Relaxed structures: In0.4375Ga0.5625As0.75P0.25/In0.875Al0.0625Ga0.0625As on In0.375Al0.625As(001)

Each layer is strained to the substrate's lattice, and an alloy is one quasirandom cell.

Bulk In0.875Al0.0625Ga0.0625As, strained in its (001) plane (1 Al, 16 As, 1 Ga and 14 In atoms), relaxed in r2SCAN+rVV10:
32
Lattice="8.235 0 0 0 8.235 0 0 0 12.5124" pbc="T T T"
Al 4.136 4.139 0.751
In 8.221 4.139 0.756
In 4.133 8.214 0.75
In 8.218 8.208 0.753
As 2.161 4.133 2.223
As 6.076 4.119 2.248
As 6.177 0 2.346
As 2.057 8.227 2.321
In 2.073 2.086 3.88
In 6.162 2.085 3.885
In 2.072 6.154 3.878
In 6.162 6.152 3.881
As 4.128 2.061 5.497
As 8.225 2.069 5.476
As 4.118 6.174 5.473
As 8.233 6.165 5.452
In 4.141 4.134 7.068
In 8.21 4.133 7.067
In 4.14 8.219 7.069
In 8.209 8.218 7.068
As 2.067 0.002 8.626
As 2.059 4.115 8.604
As 6.174 4.213 8.702
As 6.162 8.137 8.722
In 2.085 2.073 10.196
In 6.153 2.07 10.196
In 2.082 6.162 10.194
Ga 6.158 6.16 10.196
As 8.141 6.174 11.637
As 0.003 2.055 11.731
As 4.214 6.079 11.729
As 4.118 2.158 11.826

A superlattice of the two layers (2 Al, 42 As, 15 Ga, 31 In and 6 P atoms), relaxed in r2SCAN:
96
Lattice="8.235 0 0 0 8.235 0 0 0 36.0127" pbc="T T T"
Ga 4.123 8.229 0.684
Ga 8.228 8.213 0.7
In 0.032 4.146 0.793
In 4.091 4.133 0.773
As 6.152 0.001 2.119
As 2.081 8.15 2.066
As 6.169 4.116 2.337
P 2.072 4.218 2.288
In 2.085 2.047 3.611
Ga 6.155 2.007 3.605
Ga 2.127 6.192 3.581
Ga 6.116 6.227 3.602
As 0.004 6.274 4.879
As 8.128 1.961 5.032
P 4.123 6.194 4.971
As 4.23 2.059 5.119
Ga 4.165 4.224 6.403
In 8.199 4.171 6.43
Ga 4.149 8.148 6.372
Ga 8.199 8.179 6.394
As 2.06 8.204 7.678
As 2.167 4.147 7.832
As 6.17 8.105 7.805
As 6.079 4.256 7.957
In 2.081 1.996 9.303
In 6.154 2.011 9.317
In 2.071 6.242 9.388
Ga 6.162 6.241 9.404
P 4.223 6.292 10.786
P 8.129 6.275 10.77
As 4.112 1.945 10.916
As 0.005 1.956 10.892
In 4.123 4.2 12.246
In 8.231 4.203 12.264
Ga 4.153 8.141 12.26
Ga 8.192 8.135 12.264
As 2.075 8.08 13.599
P 2.069 4.249 13.712
As 6.151 8.189 13.727
As 6.167 4.125 13.843
In 2.081 2.068 15.021
Ga 6.152 2.026 15.124
Ga 2.12 6.135 15.125
Ga 6.115 6.171 15.195
As 0.019 6.18 16.45
As 8.162 2.035 16.492
P 4.1 6.085 16.531
As 4.186 2.136 16.584
In 8.223 4.122 18.042
Al 4.126 4.17 17.988
In 4.11 8.176 18.019
In 0.001 8.213 18.067
As 2.17 4.108 19.494
As 6.059 4.142 19.505
As 2.069 0.009 19.626
As 6.161 8.217 19.612
In 6.148 2.088 21.13
In 2.072 6.141 21.143
In 2.087 2.094 21.184
In 6.159 6.15 21.167
As 8.209 2.071 22.739
As 0.002 6.165 22.727
As 4.144 2.063 22.786
As 4.11 6.172 22.751
In 8.206 4.13 24.339
In 8.207 8.222 24.342
In 4.143 4.137 24.351
In 4.139 8.216 24.351
As 2.064 0.004 25.909
As 2.056 4.117 25.879
As 6.175 4.217 25.978
As 6.163 8.138 26.007
In 2.085 2.079 27.477
In 6.153 2.078 27.474
In 2.081 6.16 27.476
Ga 6.158 6.157 27.479
As 8.138 6.162 28.921
As 0.002 2.069 29.011
As 4.216 6.07 29.016
As 4.12 2.172 29.108
In 4.142 8.218 30.526
In 8.209 8.211 30.525
Al 4.138 4.138 30.569
In 8.219 4.139 30.572
As 2.159 4.142 32.046
As 6.179 0.017 32.128
As 6.078 4.108 32.08
As 2.055 8.222 32.07
In 2.067 2.053 33.648
In 6.171 2.066 33.721
In 2.075 6.191 33.677
In 6.163 6.176 33.668
As 0.025 1.999 35.298
As 4.094 1.99 35.291
As 8.229 6.242 35.253
As 4.127 6.254 35.273
